AuSnBi (C2)

This crystal was derived from AuSnAs (C2; itself a constructed crystal) by replacing As by Bi.

Method
The geometry is from r2SCAN (VASP, 450 eV cutoff) under symmetry constraints. Values from PBEsol (VASP) and TM (VASP) follow a separate relaxation.

Computing times, on virtual CPUs of a shared Intel Xeon server
Method | k-points | One run
r2SCAN (VASP) | 8×8×7 | not given
r2SCAN (GPAW) | 8×8×7 | 4.6 min on 8 CPUs
PBEsol (VASP) | 8×8×7 | not given
r2SCAN+D3(BJ) (GPAW) | 8×8×7 | 4.8 min on 8 CPUs
TM (VASP) | 8×8×7 | not given
HSE03 (VASP) | 5×5×4 | not given
HSE06 (VASP) | 8×8×6 | not given
One run is the wall time to compute the 6-atom cell from scratch, at fixed geometry with those k-points, plus any analysis of its bands, orbitals and charges, which differs between methods. HSE06 (VASP) takes its exact exchange from every second k-point along each axis.

The cell's proportions changed by 33% as it relaxed. A machine-learned potential finds that this structure, once disturbed, distorts and gains at least 44 meV per atom. TM is Tao and Mo's meta-GGA, which comes from an expansion of the density matrix. The density of states is a broadened average over interpolated bands, and can be 20% or more from the value at the Fermi level itself.

Properties
Method | Formation energy (eV/atom) | Volume per atom (Å³) | Density of states at E_F (states/eV per atom)
r2SCAN | 0.033 | 27.19 | 0.43
PBEsol | −0.024 | 26.35 | 0.44
TM | 0.003 | 26.17 | 0.45

It has no band gap in r2SCAN. It has none in HSE06 either. The machine-learned potential SevenNet-0 has no result, as it relaxes the crystal to another structure.

Stability
In r2SCAN it is unstable against its elements.

Structure
The crystal is monoclinic (C2). Its primitive cell in extended XYZ format, in Å:
6
Lattice="3.4004 -3.586 -0.2701 3.4004 3.586 -0.2701 -3.0493 0 6.932" pbc="T T T"
Bi -0.027 1.021 4.016
Bi 3.778 1.021 2.376
Sn 4.879 -0.963 0.348
Sn -1.127 -0.963 6.044
Au 0.871 0.044 1.423
Au 2.881 0.044 4.969